Relaxed structures from a DFT study of aniline adsorbed on fluorinated anatase TiO2(101), with 5.2 terminal F and 5.2 bridging F per nm²

They can include metastable forms and reference structures, such as a clean host or a free molecule. Learned potentials proposed many of the starting structures, and made any amorphous part.

A slab (C6F24H7NO84Ti48), relaxed in r2SCAN+rVV10 with the first 42 atoms held:
170
Lattice="11.3252 0 0 0 10.2475 0 0 0 36" pbc="T T F"
F 3.767 3.546 5.002
F 7.538 3.544 5.002
F 11.314 3.545 5
F 1.879 8.669 5.002
F 5.65 8.667 5.001
F 9.429 8.669 5.001
F 3.764 1.224 6.089
F 7.542 1.224 6.09
F 11.317 1.224 6.089
F 1.877 6.347 6.089
F 5.652 6.347 6.089
F 9.429 6.348 6.089
Ti 3.766 3.128 6.697
Ti 7.542 3.128 6.697
Ti 11.317 3.127 6.695
Ti 1.878 8.25 6.697
Ti 5.652 8.25 6.696
Ti 9.428 8.251 6.696
O 1.878 3.411 6.979
O 5.653 3.412 6.982
O 9.428 3.411 6.98
O 3.765 8.535 6.982
O 7.541 8.535 6.98
O 11.316 8.536 6.98
O 3.765 4.921 7.495
O 7.541 4.921 7.494
O 11.316 4.92 7.494
O 1.878 10.044 7.495
O 5.653 10.044 7.493
O 9.428 10.045 7.494
Ti 3.766 0.142 7.724
Ti 7.541 0.141 7.724
Ti 11.317 0.142 7.724
Ti 1.879 5.265 7.725
Ti 5.654 5.265 7.725
Ti 9.43 5.266 7.725
O 3.767 1.957 8.402
O 7.542 1.957 8.403
O 11.316 1.958 8.403
O 1.879 7.081 8.402
O 5.655 7.081 8.403
O 9.43 7.081 8.403
O 1.878 4.924 9.57
O 5.654 4.924 9.57
O 9.429 4.924 9.571
O 3.766 10.048 9.571
O 7.54 10.048 9.571
O 11.316 10.048 9.571
Ti 3.767 1.678 10.265
Ti 7.542 1.677 10.265
Ti 11.315 1.677 10.265
Ti 1.878 6.803 10.265
Ti 5.654 6.803 10.265
Ti 9.429 6.801 10.266
O 1.879 2.022 10.464
O 5.654 2.022 10.465
O 9.429 2.022 10.466
O 3.765 7.148 10.464
O 7.541 7.147 10.464
O 11.316 7.148 10.465
O 3.766 3.507 11.034
O 7.542 3.507 11.035
O 11.316 3.507 11.034
O 1.878 8.631 11.038
O 5.653 8.631 11.037
O 9.429 8.631 11.038
Ti 1.878 3.856 11.213
Ti 5.655 3.857 11.214
Ti 9.429 3.857 11.217
Ti 3.766 8.982 11.215
Ti 7.541 8.981 11.217
Ti 11.316 8.982 11.218
O 3.767 0.591 11.911
O 7.542 0.59 11.911
O 11.316 0.59 11.911
O 1.877 5.713 11.908
O 5.653 5.715 11.907
O 9.429 5.714 11.909
O 1.878 3.554 13.101
O 5.653 3.557 13.1
O 9.431 3.557 13.103
O 3.766 8.68 13.104
O 7.54 8.679 13.104
O 11.315 8.681 13.107
Ti 3.767 0.289 13.776
Ti 7.543 0.287 13.775
Ti 11.316 0.287 13.776
Ti 1.876 5.416 13.77
Ti 5.654 5.416 13.771
Ti 9.428 5.413 13.774
O 1.879 0.643 13.973
O 5.654 0.639 13.977
O 9.43 0.64 13.976
O 3.765 5.768 13.97
O 7.541 5.768 13.97
O 11.315 5.767 13.974
O 7.543 2.122 14.55
O 3.766 2.121 14.556
O 11.317 2.122 14.555
O 1.877 7.244 14.556
O 5.652 7.246 14.556
O 9.428 7.245 14.556
Ti 1.878 2.466 14.732
Ti 5.656 2.466 14.732
Ti 9.429 2.466 14.742
Ti 3.764 7.59 14.733
Ti 7.541 7.588 14.742
Ti 11.314 7.59 14.744
O 1.875 4.35 15.428
O 5.654 4.355 15.431
O 9.422 4.352 15.436
O 3.757 9.473 15.438
O 7.548 9.472 15.437
O 11.321 9.477 15.443
O 1.874 2.198 16.627
O 5.663 2.2 16.613
O 9.432 2.197 16.624
O 3.765 7.315 16.622
O 7.541 7.316 16.624
O 11.312 7.321 16.626
Ti 1.87 4.048 17.251
Ti 5.655 4.036 17.251
Ti 9.425 4.032 17.26
Ti 3.769 9.161 17.263
Ti 7.546 9.158 17.262
Ti 11.313 9.154 17.267
O 3.764 4.382 17.497
O 7.538 4.375 17.517
O 11.311 4.378 17.507
O 1.878 9.499 17.533
O 5.654 9.494 17.504
O 9.432 9.495 17.523
O 3.768 0.761 18.025
O 7.544 0.76 18.029
O 1.875 5.887 18.031
O 5.651 5.882 18.049
O 11.317 0.76 18.057
O 9.426 5.883 18.053
Ti 5.655 1.043 18.296
Ti 9.426 1.046 18.324
Ti 1.875 1.053 18.29
Ti 3.765 6.173 18.284
Ti 7.541 6.171 18.316
Ti 11.31 6.168 18.322
F 5.627 2.946 18.911
F 9.427 2.95 18.924
F 1.879 2.977 18.918
F 3.772 8.061 18.923
F 7.537 8.072 18.922
F 11.315 8.063 18.928
F 5.665 0.609 19.999
F 9.414 0.638 20.032
F 1.921 0.717 20.034
F 0.011 5.73 20.025
F 3.742 5.71 20.01
F 7.531 5.756 20.03
H 3.402 3.905 20.889
H 5.64 4.614 21.306
H 2.805 2.355 21.362
N 3.527 3.055 21.418
C 5.8 3.681 21.83
C 4.727 2.769 21.964
H 7.866 4.043 22.189
C 7.042 3.353 22.326
H 4.107 0.855 22.747
C 4.931 1.553 22.653
C 7.244 2.137 22.985
C 6.178 1.25 23.151
H 8.227 1.88 23.359
H 6.336 0.307 23.659

A slab (C6F24H7NO84Ti48), relaxed in r2SCAN+rVV10 with the first 42 atoms held:
170
Lattice="11.3252 0 0 0 10.2475 0 0 0 36" pbc="T T F"
F 3.767 3.546 5.002
F 7.538 3.544 5.002
F 11.314 3.545 5
F 1.879 8.669 5.002
F 5.65 8.667 5.001
F 9.429 8.669 5.001
F 3.764 1.224 6.089
F 7.542 1.224 6.09
F 11.317 1.224 6.089
F 1.877 6.347 6.089
F 5.652 6.347 6.089
F 9.429 6.348 6.089
Ti 3.766 3.128 6.697
Ti 7.542 3.128 6.697
Ti 11.317 3.127 6.695
Ti 1.878 8.25 6.697
Ti 5.652 8.25 6.696
Ti 9.428 8.251 6.696
O 1.878 3.411 6.979
O 5.653 3.412 6.982
O 9.428 3.411 6.98
O 3.765 8.535 6.982
O 7.541 8.535 6.98
O 11.316 8.536 6.98
O 3.765 4.921 7.495
O 7.541 4.921 7.494
O 11.316 4.92 7.494
O 1.878 10.044 7.495
O 5.653 10.044 7.493
O 9.428 10.045 7.494
Ti 3.766 0.142 7.724
Ti 7.541 0.141 7.724
Ti 11.317 0.142 7.724
Ti 1.879 5.265 7.725
Ti 5.654 5.265 7.725
Ti 9.43 5.266 7.725
O 3.767 1.957 8.402
O 7.542 1.957 8.403
O 11.316 1.958 8.403
O 1.879 7.081 8.402
O 5.655 7.081 8.403
O 9.43 7.081 8.403
O 1.875 4.925 9.567
O 5.652 4.924 9.567
O 9.427 4.924 9.568
O 3.769 10.05 9.567
O 7.543 10.048 9.569
O 11.317 10.049 9.567
Ti 3.762 1.675 10.261
Ti 7.539 1.677 10.264
Ti 11.315 1.677 10.264
Ti 1.88 6.799 10.265
Ti 5.656 6.8 10.265
Ti 9.431 6.8 10.265
O 1.876 2.02 10.468
O 5.651 2.019 10.467
O 9.426 2.019 10.47
O 3.769 7.143 10.468
O 7.544 7.144 10.469
O 11.318 7.143 10.468
O 3.763 3.509 11.025
O 7.539 3.508 11.023
O 11.313 3.509 11.027
O 1.88 8.633 11.022
O 5.658 8.632 11.028
O 9.431 8.632 11.026
Ti 1.876 3.857 11.225
Ti 5.649 3.853 11.218
Ti 9.426 3.855 11.22
Ti 3.768 8.973 11.23
Ti 7.544 8.979 11.22
Ti 11.319 8.979 11.221
O 3.756 0.592 11.904
O 7.532 0.588 11.91
O 11.308 0.589 11.907
O 1.886 5.715 11.906
O 5.66 5.71 11.904
O 9.433 5.712 11.907
O 1.871 3.56 13.096
O 5.649 3.552 13.092
O 9.419 3.555 13.097
O 0 8.678 13.094
O 3.771 8.683 13.093
O 7.554 8.68 13.101
Ti 3.753 0.288 13.762
Ti 7.532 0.289 13.776
Ti 11.31 0.29 13.775
Ti 1.886 5.415 13.778
Ti 5.66 5.409 13.771
Ti 9.437 5.412 13.775
O 1.868 0.635 13.982
O 5.644 0.637 13.976
O 9.417 0.639 13.977
O 3.774 5.755 13.978
O 7.55 5.758 13.976
O 11.321 5.768 13.968
O 3.757 2.127 14.531
O 7.532 2.121 14.547
O 11.308 2.122 14.541
O 5.666 7.246 14.523
O 1.886 7.245 14.554
O 9.431 7.244 14.55
Ti 5.641 2.461 14.744
Ti 9.419 2.463 14.746
Ti 7.546 7.582 14.742
Ti 11.324 7.587 14.747
Ti 1.869 2.468 14.757
Ti 3.781 7.567 14.777
O 5.676 4.347 15.425
O 1.883 4.357 15.428
O 9.453 4.35 15.429
O 3.749 9.475 15.422
O 7.507 9.466 15.44
O 11.271 9.472 15.422
O 1.879 2.208 16.609
O 5.625 2.19 16.612
O 9.418 2.2 16.614
O 0 7.324 16.614
O 3.831 7.32 16.613
O 7.532 7.304 16.623
Ti 3.72 9.124 17.224
Ti 5.63 4.045 17.257
Ti 9.468 4.046 17.262
Ti 1.94 4.087 17.272
Ti 7.506 9.16 17.268
Ti 11.291 9.165 17.256
O 1.842 9.544 17.435
O 0.017 4.397 17.51
O 3.797 4.382 17.483
O 7.562 4.395 17.491
O 9.398 9.482 17.526
O 5.606 9.453 17.562
O 7.504 0.748 18.004
O 3.744 0.755 18.04
O 11.28 0.763 18.038
O 9.457 5.896 18.043
O 1.918 5.901 18.059
O 5.654 5.854 18.116
Ti 5.604 1.036 18.302
Ti 9.397 1.04 18.309
Ti 1.853 1.061 18.286
Ti 7.619 6.145 18.279
Ti 0.081 6.174 18.331
Ti 3.868 6.145 18.65
F 5.677 2.939 18.908
F 1.873 2.956 18.894
F 9.433 2.952 18.905
F 3.425 8.046 18.886
F 0.022 8.088 18.909
F 7.486 8.065 18.925
F 1.865 0.627 19.994
F 5.635 0.609 20.016
F 9.363 0.639 20.014
F 3.471 5.028 19.958
F 0.016 5.767 20.034
F 7.567 5.753 20.017
H 5.543 7.768 20.166
N 4.997 6.965 20.472
H 5.654 6.23 20.72
H 3.962 9.374 20.986
C 4.148 7.311 21.573
C 3.659 8.609 21.69
H 4.168 5.323 22.392
C 3.782 6.33 22.491
C 2.781 8.918 22.718
H 2.393 9.925 22.796
C 2.909 6.653 23.519
C 2.401 7.941 23.631
H 2.622 5.89 24.232
H 1.711 8.185 24.43

A slab (C6F24H7NO84Ti48), relaxed in r2SCAN+rVV10 with the first 42 atoms held:
170
Lattice="11.3252 0 0 0 10.2475 0 0 0 36" pbc="T T F"
F 3.767 3.546 5.002
F 7.538 3.544 5.002
F 11.314 3.545 5
F 1.879 8.669 5.002
F 5.65 8.667 5.001
F 9.429 8.669 5.001
F 3.764 1.224 6.089
F 7.542 1.224 6.09
F 11.317 1.224 6.089
F 1.877 6.347 6.089
F 5.652 6.347 6.089
F 9.429 6.348 6.089
Ti 3.766 3.128 6.697
Ti 7.542 3.128 6.697
Ti 11.317 3.127 6.695
Ti 1.878 8.25 6.697
Ti 5.652 8.25 6.696
Ti 9.428 8.251 6.696
O 1.878 3.411 6.979
O 5.653 3.412 6.982
O 9.428 3.411 6.98
O 3.765 8.535 6.982
O 7.541 8.535 6.98
O 11.316 8.536 6.98
O 3.765 4.921 7.495
O 7.541 4.921 7.494
O 11.316 4.92 7.494
O 1.878 10.044 7.495
O 5.653 10.044 7.493
O 9.428 10.045 7.494
Ti 3.766 0.142 7.724
Ti 7.541 0.141 7.724
Ti 11.317 0.142 7.724
Ti 1.879 5.265 7.725
Ti 5.654 5.265 7.725
Ti 9.43 5.266 7.725
O 3.767 1.957 8.402
O 7.542 1.957 8.403
O 11.316 1.958 8.403
O 1.879 7.081 8.402
O 5.655 7.081 8.403
O 9.43 7.081 8.403
O 1.878 4.924 9.571
O 5.653 4.924 9.571
O 9.428 4.924 9.571
O 3.766 10.048 9.57
O 7.54 10.048 9.57
O 11.315 10.048 9.57
Ti 3.766 1.679 10.265
Ti 7.54 1.677 10.265
Ti 11.315 1.679 10.265
Ti 1.877 6.802 10.266
Ti 5.654 6.8 10.266
Ti 9.427 6.801 10.266
O 1.879 2.024 10.464
O 5.653 2.024 10.465
O 9.428 2.023 10.465
O 3.765 7.146 10.464
O 7.54 7.146 10.465
O 11.315 7.147 10.465
O 3.765 3.507 11.038
O 7.54 3.507 11.037
O 11.316 3.508 11.036
O 1.878 8.631 11.034
O 5.653 8.63 11.035
O 9.427 8.631 11.036
Ti 1.878 3.858 11.215
Ti 5.653 3.858 11.219
Ti 9.427 3.857 11.217
Ti 3.766 8.98 11.213
Ti 7.54 8.982 11.217
Ti 11.315 8.982 11.213
O 3.767 0.59 11.908
O 7.539 0.59 11.909
O 11.316 0.591 11.907
O 1.877 5.714 11.911
O 5.652 5.714 11.911
O 9.427 5.714 11.91
O 1.876 3.556 13.104
O 5.653 3.557 13.107
O 9.428 3.555 13.102
O 3.765 8.678 13.101
O 7.537 8.681 13.103
O 11.316 8.681 13.1
Ti 3.766 0.291 13.771
Ti 7.539 0.289 13.774
Ti 11.314 0.293 13.771
Ti 1.877 5.413 13.776
Ti 5.652 5.411 13.776
Ti 9.424 5.412 13.775
O 1.878 0.643 13.971
O 5.652 0.643 13.975
O 9.426 0.644 13.97
O 3.764 5.767 13.973
O 7.538 5.765 13.976
O 11.314 5.764 13.977
O 9.425 7.246 14.549
O 3.765 2.12 14.555
O 7.539 2.122 14.557
O 11.315 2.123 14.555
O 1.877 7.245 14.557
O 5.651 7.246 14.556
Ti 1.878 2.466 14.733
Ti 5.653 2.467 14.744
Ti 9.426 2.466 14.739
Ti 3.765 7.59 14.733
Ti 7.538 7.59 14.742
Ti 11.312 7.59 14.731
O 1.887 4.348 15.438
O 9.419 4.349 15.435
O 5.645 4.354 15.443
O 3.766 9.474 15.43
O 7.544 9.475 15.437
O 11.311 9.48 15.431
O 1.876 2.191 16.622
O 5.653 2.198 16.626
O 9.426 2.194 16.623
O 3.77 7.321 16.629
O 7.535 7.32 16.625
O 11.303 7.324 16.612
Ti 1.874 4.035 17.262
Ti 5.653 4.031 17.267
Ti 9.421 4.037 17.26
Ti 3.77 9.171 17.253
Ti 7.54 9.156 17.26
Ti 11.31 9.159 17.251
O 3.764 4.374 17.535
O 7.534 4.374 17.521
O 11.313 4.371 17.499
O 1.875 9.506 17.496
O 5.654 9.499 17.51
O 9.427 9.5 17.518
O 3.766 0.762 18.032
O 7.538 0.76 18.045
O 1.874 5.886 18.02
O 9.424 5.884 18.031
O 11.315 0.758 18.052
O 5.648 5.884 18.062
Ti 1.875 1.047 18.287
Ti 5.656 1.044 18.322
Ti 9.423 1.052 18.308
Ti 3.765 6.177 18.292
Ti 7.541 6.17 18.326
Ti 11.313 6.165 18.294
F 1.867 2.936 18.923
F 5.654 2.94 18.928
F 9.43 2.954 18.917
F 0.012 8.067 18.911
F 3.75 8.1 18.92
F 7.54 8.074 18.925
F 1.901 0.576 20.01
F 5.637 0.608 20.025
F 9.42 0.653 20.027
F 11.313 5.719 19.995
F 3.708 5.84 20.035
F 7.555 5.761 20.033
H 2.172 8.96 20.891
H 11.31 9.821 21.287
H 2.665 7.38 21.385
N 1.984 8.123 21.423
C 11.081 8.904 21.814
C 0.763 7.922 21.961
H 9.044 9.411 22.154
C 9.815 8.666 22.302
C 0.469 6.725 22.653
H 1.24 5.971 22.756
C 9.524 7.47 22.963
C 10.524 6.511 23.14
H 8.523 7.284 23.33
H 10.297 5.582 23.648

A slab (C6F24H7NO84Ti48), relaxed in r2SCAN+rVV10 with the first 42 atoms held:
170
Lattice="11.3252 0 0 0 10.2475 0 0 0 36" pbc="T T F"
F 3.767 3.546 5.002
F 7.538 3.544 5.002
F 11.314 3.545 5
F 1.879 8.669 5.002
F 5.65 8.667 5.001
F 9.429 8.669 5.001
F 3.764 1.224 6.089
F 7.542 1.224 6.09
F 11.317 1.224 6.089
F 1.877 6.347 6.089
F 5.652 6.347 6.089
F 9.429 6.348 6.089
Ti 3.766 3.128 6.697
Ti 7.542 3.128 6.697
Ti 11.317 3.127 6.695
Ti 1.878 8.25 6.697
Ti 5.652 8.25 6.696
Ti 9.428 8.251 6.696
O 1.878 3.411 6.979
O 5.653 3.412 6.982
O 9.428 3.411 6.98
O 3.765 8.535 6.982
O 7.541 8.535 6.98
O 11.316 8.536 6.98
O 3.765 4.921 7.495
O 7.541 4.921 7.494
O 11.316 4.92 7.494
O 1.878 10.044 7.495
O 5.653 10.044 7.493
O 9.428 10.045 7.494
Ti 3.766 0.142 7.724
Ti 7.541 0.141 7.724
Ti 11.317 0.142 7.724
Ti 1.879 5.265 7.725
Ti 5.654 5.265 7.725
Ti 9.43 5.266 7.725
O 3.767 1.957 8.402
O 7.542 1.957 8.403
O 11.316 1.958 8.403
O 1.879 7.081 8.402
O 5.655 7.081 8.403
O 9.43 7.081 8.403
O 1.878 4.924 9.57
O 5.654 4.924 9.57
O 9.429 4.924 9.571
O 3.766 10.048 9.571
O 7.54 10.048 9.571
O 11.316 10.048 9.571
Ti 3.767 1.677 10.266
Ti 7.542 1.676 10.265
Ti 11.315 1.676 10.265
Ti 1.878 6.803 10.265
Ti 5.654 6.803 10.265
Ti 9.429 6.801 10.266
O 1.879 2.022 10.464
O 5.654 2.022 10.465
O 9.429 2.022 10.466
O 3.765 7.148 10.464
O 7.541 7.147 10.465
O 11.316 7.148 10.465
O 3.766 3.507 11.034
O 7.542 3.507 11.035
O 11.316 3.507 11.034
O 1.878 8.631 11.038
O 5.653 8.631 11.037
O 9.429 8.631 11.038
Ti 1.878 3.856 11.213
Ti 5.654 3.857 11.214
Ti 9.429 3.857 11.217
Ti 3.766 8.982 11.215
Ti 7.541 8.981 11.218
Ti 11.316 8.982 11.218
O 3.766 0.59 11.911
O 7.542 0.59 11.911
O 11.316 0.59 11.911
O 1.877 5.713 11.908
O 5.653 5.715 11.907
O 9.429 5.714 11.909
O 1.878 3.554 13.101
O 5.653 3.557 13.1
O 9.431 3.556 13.103
O 3.766 8.679 13.104
O 7.54 8.678 13.104
O 11.315 8.68 13.107
Ti 3.766 0.289 13.776
Ti 7.543 0.286 13.775
Ti 11.316 0.287 13.776
Ti 1.876 5.415 13.77
Ti 5.653 5.416 13.771
Ti 9.428 5.412 13.774
O 1.878 0.642 13.974
O 5.654 0.639 13.977
O 9.43 0.64 13.977
O 3.764 5.767 13.97
O 7.54 5.767 13.97
O 11.315 5.766 13.975
O 7.543 2.121 14.55
O 3.766 2.121 14.556
O 11.317 2.122 14.556
O 1.877 7.244 14.556
O 5.652 7.246 14.556
O 9.428 7.245 14.557
Ti 1.878 2.465 14.733
Ti 5.656 2.465 14.732
Ti 9.429 2.466 14.742
Ti 3.764 7.59 14.733
Ti 7.541 7.588 14.742
Ti 11.314 7.59 14.745
O 1.875 4.35 15.429
O 5.654 4.355 15.431
O 9.422 4.352 15.437
O 3.757 9.472 15.439
O 7.548 9.472 15.437
O 11.321 9.476 15.443
O 1.874 2.197 16.628
O 5.664 2.2 16.613
O 9.432 2.197 16.624
O 3.764 7.315 16.622
O 7.541 7.315 16.624
O 11.312 7.32 16.626
Ti 1.87 4.047 17.251
Ti 5.655 4.036 17.251
Ti 9.425 4.032 17.26
Ti 3.768 9.16 17.264
Ti 7.546 9.156 17.262
Ti 11.313 9.154 17.267
O 3.764 4.382 17.497
O 7.538 4.374 17.517
O 11.31 4.378 17.507
O 1.878 9.498 17.533
O 5.654 9.493 17.504
O 9.431 9.494 17.524
O 3.768 0.76 18.026
O 7.544 0.759 18.028
O 1.875 5.886 18.033
O 5.65 5.882 18.048
O 11.317 0.759 18.056
O 9.425 5.882 18.055
Ti 5.656 1.042 18.295
Ti 9.425 1.045 18.324
Ti 1.876 1.053 18.291
Ti 3.764 6.173 18.284
Ti 7.54 6.17 18.317
Ti 11.309 6.167 18.323
F 5.624 2.945 18.91
F 9.426 2.95 18.924
F 1.878 2.977 18.918
F 3.772 8.061 18.923
F 7.536 8.069 18.922
F 11.315 8.063 18.929
F 5.668 0.608 19.998
F 9.413 0.639 20.032
F 1.919 0.717 20.035
F 0.011 5.729 20.025
F 3.745 5.709 20.011
F 7.528 5.75 20.031
H 3.4 3.923 20.903
H 5.659 4.574 21.307
H 2.769 2.386 21.375
N 3.508 3.069 21.43
C 5.8 3.634 21.825
C 4.704 2.75 21.964
H 7.878 3.938 22.164
C 7.038 3.27 22.305
C 4.882 1.525 22.647
H 4.041 0.849 22.746
C 7.214 2.045 22.956
C 6.125 1.187 23.13
H 8.193 1.76 23.318
H 6.263 0.237 23.632

A slab (C6F24H7NO84Ti48), relaxed in r2SCAN+rVV10 with the first 42 atoms held:
170
Lattice="11.3252 0 0 0 10.2475 0 0 0 36" pbc="T T F"
F 3.767 3.546 5.002
F 7.538 3.544 5.002
F 11.314 3.545 5
F 1.879 8.669 5.002
F 5.65 8.667 5.001
F 9.429 8.669 5.001
F 3.764 1.224 6.089
F 7.542 1.224 6.09
F 11.317 1.224 6.089
F 1.877 6.347 6.089
F 5.652 6.347 6.089
F 9.429 6.348 6.089
Ti 3.766 3.128 6.697
Ti 7.542 3.128 6.697
Ti 11.317 3.127 6.695
Ti 1.878 8.25 6.697
Ti 5.652 8.25 6.696
Ti 9.428 8.251 6.696
O 1.878 3.411 6.979
O 5.653 3.412 6.982
O 9.428 3.411 6.98
O 3.765 8.535 6.982
O 7.541 8.535 6.98
O 11.316 8.536 6.98
O 3.765 4.921 7.495
O 7.541 4.921 7.494
O 11.316 4.92 7.494
O 1.878 10.044 7.495
O 5.653 10.044 7.493
O 9.428 10.045 7.494
Ti 3.766 0.142 7.724
Ti 7.541 0.141 7.724
Ti 11.317 0.142 7.724
Ti 1.879 5.265 7.725
Ti 5.654 5.265 7.725
Ti 9.43 5.266 7.725
O 3.767 1.957 8.402
O 7.542 1.957 8.403
O 11.316 1.958 8.403
O 1.879 7.081 8.402
O 5.655 7.081 8.403
O 9.43 7.081 8.403
O 1.878 4.924 9.571
O 5.654 4.924 9.57
O 9.429 4.924 9.571
O 3.766 10.048 9.572
O 7.541 10.047 9.571
O 11.316 10.047 9.572
Ti 3.767 1.678 10.266
Ti 7.542 1.676 10.265
Ti 11.315 1.676 10.265
Ti 1.877 6.803 10.265
Ti 5.654 6.803 10.265
Ti 9.429 6.801 10.266
O 1.879 2.022 10.464
O 5.654 2.023 10.464
O 9.429 2.022 10.465
O 3.765 7.149 10.463
O 7.541 7.148 10.464
O 11.316 7.149 10.464
O 3.766 3.506 11.036
O 7.542 3.506 11.038
O 11.316 3.506 11.037
O 1.878 8.63 11.041
O 5.653 8.631 11.04
O 9.429 8.63 11.041
Ti 1.878 3.856 11.211
Ti 5.655 3.857 11.211
Ti 9.429 3.858 11.216
Ti 3.766 8.983 11.213
Ti 7.541 8.982 11.217
Ti 11.315 8.983 11.218
O 3.767 0.591 11.912
O 7.542 0.59 11.912
O 11.316 0.59 11.912
O 1.876 5.713 11.908
O 5.653 5.715 11.907
O 9.429 5.714 11.91
O 1.879 3.553 13.102
O 5.653 3.557 13.101
O 9.431 3.556 13.106
O 3.766 8.679 13.106
O 7.54 8.678 13.106
O 11.315 8.68 13.11
Ti 3.766 0.289 13.776
Ti 7.544 0.286 13.775
Ti 11.315 0.287 13.777
Ti 1.875 5.416 13.769
Ti 5.653 5.417 13.77
Ti 9.428 5.412 13.774
O 1.878 0.644 13.974
O 5.654 0.64 13.977
O 9.43 0.641 13.977
O 3.764 5.769 13.969
O 7.54 5.769 13.969
O 11.314 5.768 13.974
O 3.766 2.12 14.561
O 7.543 2.121 14.555
O 11.317 2.121 14.56
O 1.876 7.243 14.561
O 5.652 7.245 14.561
O 9.428 7.244 14.562
Ti 1.878 2.467 14.728
Ti 5.656 2.467 14.727
Ti 9.429 2.467 14.74
Ti 3.764 7.591 14.73
Ti 7.541 7.589 14.74
Ti 11.314 7.591 14.744
O 1.874 4.351 15.429
O 5.655 4.356 15.431
O 9.421 4.353 15.438
O 3.756 9.472 15.441
O 7.548 9.472 15.44
O 11.322 9.477 15.447
O 1.872 2.199 16.632
O 5.663 2.201 16.616
O 9.433 2.198 16.629
O 3.764 7.315 16.626
O 7.542 7.314 16.629
O 11.311 7.321 16.631
Ti 5.655 4.039 17.248
Ti 1.868 4.051 17.249
Ti 9.425 4.032 17.26
Ti 3.768 9.159 17.264
Ti 7.548 9.154 17.262
Ti 11.312 9.151 17.268
O 3.764 4.386 17.493
O 7.538 4.378 17.516
O 11.31 4.38 17.507
O 1.877 9.499 17.538
O 5.654 9.493 17.505
O 9.432 9.495 17.526
O 3.768 0.761 18.022
O 7.544 0.759 18.03
O 1.875 5.887 18.036
O 11.318 0.759 18.066
O 5.65 5.882 18.053
O 9.425 5.882 18.063
Ti 5.657 1.044 18.282
Ti 9.426 1.048 18.322
Ti 1.875 1.056 18.282
Ti 3.764 6.176 18.277
Ti 7.541 6.172 18.316
Ti 11.308 6.169 18.324
F 1.881 2.985 18.92
F 5.624 2.951 18.912
F 9.424 2.952 18.928
F 3.773 8.059 18.928
F 7.537 8.07 18.928
F 11.314 8.063 18.935
F 5.66 0.624 19.995
F 9.406 0.647 20.035
F 1.937 0.742 20.038
F 0.015 5.728 20.029
F 3.743 5.699 20.01
F 7.522 5.749 20.034
H 3.408 3.94 20.821
H 2.775 2.39 21.267
N 3.51 3.079 21.343
H 5.643 4.606 21.274
C 5.779 3.668 21.798
C 4.686 2.772 21.911
H 7.847 3.98 22.177
C 7.006 3.31 22.304
C 4.853 1.543 22.596
H 4.014 0.861 22.667
C 7.172 2.083 22.957
C 6.085 1.214 23.108
H 8.145 1.801 23.337
H 6.221 0.264 23.609
